Relaxed surfaces of SbLa3Te2 (P-3m1)

Miller indices refer to the conventional cell with roughly a = 4.6 Å, c = 11.2 Å. A slab's termination, or an adsorbate's site, needn't be the most stable one. Unless it was free, the lattice is the bulk crystal's, which may come from another functional.

A (01-12) slab (12 La, 4 Sb and 8 Te atoms), relaxed in r2SCAN+rVV10:
24
Lattice="4.5904 0 0 0 13.745 0 0 0 25.4223" pbc="T T F"
Te 2.295 2.299 7.69
Te 2.295 6.855 7.654
Sb 2.295 11.423 7.741
La 0 9.191 8.032
La 0 13.672 8.01
La 0 4.59 8.076
La 2.295 6.841 10.999
Sb 0 0.003 11.121
La 2.295 2.266 11.08
La 2.295 11.489 11.052
Te 0 4.571 11.176
Te 0 9.151 11.171
Te 2.295 11.473 14.246
La 0 0.034 14.343
Sb 2.295 2.297 14.301
Te 2.295 6.893 14.252
La 0 4.556 14.371
La 0 9.204 14.424
La 2.295 11.455 17.346
La 2.295 2.372 17.412
La 2.295 6.854 17.391
Te 0 0.001 17.732
Sb 0 4.622 17.681
Te 0 9.19 17.768

A (01-12) slab with La2Te4 beyond the crystal's formula (20 La, 6 Sb and 16 Te atoms), relaxed in r2SCAN+rVV10:
42
Lattice="4.5904 0 0 0 27.4901 0 0 0 25.4223" pbc="T T F"
Te 2.295 2.587 7.703
Te 2.295 7.004 7.706
Sb 2.295 11.506 7.809
Te 2.295 16.017 7.812
La 0 4.665 7.928
Te 2.295 20.451 7.893
La 0 9.324 8.053
La 0 13.704 8.14
La 0 18.334 8.056
La 2.295 2.137 10.914
Sb 0 27.402 10.913
Te 0 4.576 11.042
Te 0 22.931 11.003
La 2.295 6.926 11.073
La 2.295 11.513 11.127
La 2.295 20.671 11.078
La 2.295 25.225 11.116
Te 0 9.2 11.162
La 2.295 15.997 11.208
Te 0 18.344 11.173
Sb 0 13.759 11.274
Sb 2.295 2.286 14.148
La 0 0.048 14.214
Te 2.295 25.19 14.25
La 0 4.531 14.295
Te 2.295 6.844 14.26
La 0 9.119 14.35
La 0 18.309 14.307
La 0 22.864 14.344
Te 2.295 11.469 14.381
Te 2.295 20.604 14.419
La 0 13.907 14.508
Sb 2.295 16.133 14.509
La 2.295 2.34 17.283
La 2.295 6.72 17.369
La 2.295 25.2 17.366
La 2.295 11.38 17.494
Te 0 23.083 17.529
Te 0 0.028 17.611
Sb 0 4.538 17.613
Te 0 9.041 17.716
Te 0 13.458 17.72

A (01-12) slab with La2Te4 beyond the crystal's formula (20 La, 6 Sb and 16 Te atoms), relaxed in r2SCAN+rVV10:
42
Lattice="4.5904 0 0 0 27.4901 0 0 0 28.6121" pbc="T T F"
Te 0 4.806 7.694
La 2.295 6.97 7.773
Te 0 9.185 7.8
La 0 4.412 10.831
Sb 2.295 2.17 10.899
La 0 9.316 10.903
Te 2.295 25.135 10.915
Te 2.295 6.907 10.964
Te 2.295 11.593 10.987
Te 2.295 20.632 11.033
Sb 2.295 16.091 11.07
La 0 27.47 11.11
La 0 13.877 11.31
La 0 22.904 11.329
La 0 18.297 11.363
Sb 0 4.59 14.098
Te 0 9.178 14.149
Te 0 0.008 14.203
La 2.295 2.333 14.188
La 2.295 6.84 14.247
La 2.295 11.472 14.306
La 2.295 25.217 14.306
La 2.295 16.104 14.365
La 2.295 20.61 14.424
Te 0 22.935 14.409
Te 0 13.765 14.464
Sb 0 18.353 14.514
La 0 4.646 17.249
La 0 0.039 17.283
La 0 9.066 17.302
Sb 2.295 6.852 17.542
La 0 22.964 17.502
Te 2.295 2.311 17.579
Te 2.295 11.35 17.625
Te 2.295 16.036 17.648
La 0 13.627 17.71
Sb 2.295 20.774 17.714
Te 2.295 25.299 17.697
La 0 18.532 17.781
Te 0 13.758 20.812
La 2.295 15.973 20.839
Te 0 18.138 20.918

A (01-12) slab with LaSbTe2 beyond the crystal's formula (22 La, 8 Sb and 16 Te atoms), relaxed in r2SCAN+rVV10:
46
Lattice="9.1808 0 0 0 13.745 0 0 0 25.4223" pbc="T T F"
Te 2.355 2.266 7.776
Te 6.823 2.266 7.779
Te 2.35 6.896 7.79
Te 6.829 6.896 7.799
Sb 2.258 11.439 7.752
Sb 6.92 11.438 7.781
La 4.591 4.571 7.987
La -0.001 9.167 7.986
La 4.589 9.243 7.998
La 4.588 13.67 8.009
La 9.179 13.739 7.984
Te 9.175 4.595 11.013
La 2.275 6.853 11.046
Sb -0.001 0.001 11.108
Sb 4.588 0.01 11.133
La 2.274 2.273 11.071
La 6.902 2.263 11.083
Te 4.591 4.58 11.101
La 6.9 6.872 11.066
Te 4.589 9.159 11.139
Te 9.179 9.167 11.119
La 2.298 11.488 11.071
La 6.882 11.497 11.1
La 9.165 0.037 14.34
Sb 2.297 2.29 14.289
Sb 6.886 2.298 14.314
La 0.004 4.548 14.323
Te 2.296 6.886 14.284
Te 6.888 6.877 14.303
Te 2.294 11.464 14.322
La 4.612 0.027 14.352
La 4.588 4.556 14.351
La 4.611 9.191 14.376
La 9.166 9.173 14.356
Te 6.891 11.45 14.41
La 6.887 2.306 17.438
La 2.297 2.375 17.413
La 2.297 6.802 17.424
La 6.886 6.878 17.436
La 2.294 11.474 17.436
Te 0.063 0.034 17.643
Te 4.531 0.033 17.647
Sb 9.147 4.607 17.641
Te 0.057 9.148 17.623
Te 4.536 9.149 17.633
Sb 4.627 4.606 17.67

A (01-12) slab with Te2 beyond the crystal's formula (18 La, 6 Sb and 14 Te atoms), relaxed in r2SCAN+rVV10:
38
Lattice="4.5904 0 0 0 27.4901 0 0 0 25.4223" pbc="T T F"
Sb 2.295 11.512 7.804
Te 2.295 16.042 7.758
Te 2.295 7.067 7.852
Te 2.295 20.482 7.873
La 0 9.246 7.969
La 0 13.713 8.042
La 0 18.358 8.028
Sb 0 27.465 10.924
Te 0 4.523 10.972
La 2.295 6.8 10.959
Te 0 22.961 11.026
La 2.295 11.535 11.111
Sb 0 13.77 11.147
Te 0 18.357 11.139
La 2.295 20.684 11.057
La 2.295 2.194 11.166
Te 0 9.155 11.167
La 2.295 16.012 11.156
La 2.295 25.275 11.155
La 0 0.032 14.266
Sb 2.295 2.275 14.276
La 0 4.51 14.312
Te 2.295 6.89 14.256
La 0 13.851 14.256
La 0 18.259 14.267
Te 2.295 25.178 14.283
Te 2.295 20.574 14.396
La 0 22.85 14.365
La 0 9.244 14.464
Te 2.295 11.521 14.45
Sb 2.295 16.069 14.499
La 2.295 2.331 17.38
La 2.295 25.176 17.394
La 2.295 6.798 17.453
Te 0 23.053 17.549
Sb 0 4.533 17.618
Te 0 8.978 17.57
Te 0 0.003 17.664

A (01-12) slab with La2Te4 beyond the crystal's formula (11 La, 3 Sb and 10 Te atoms), relaxed in r2SCAN+rVV10:
24
Lattice="4.5904 0 0 0 13.745 0 0 0 28.6121" pbc="T T F"
Te 0 4.729 7.842
La 2.295 6.891 7.843
Te 0 9.103 7.853
Sb 2.295 2.211 11.025
La 0 4.432 10.98
La 0 9.263 10.951
Te 2.295 11.514 10.983
Te 2.295 6.882 11.053
La 0 0.033 11.243
Te 0 9.179 14.207
La 2.295 2.359 14.27
Sb 0 4.599 14.306
La 2.295 6.839 14.342
La 2.295 11.472 14.306
Te 0 0.019 14.405
La 0 9.165 17.369
Te 2.295 2.316 17.559
La 0 4.766 17.632
Sb 2.295 6.987 17.587
Te 2.295 11.429 17.629
La 0 13.681 17.661
Te 0 0.095 20.759
La 2.295 2.308 20.769
Te 0 4.469 20.77
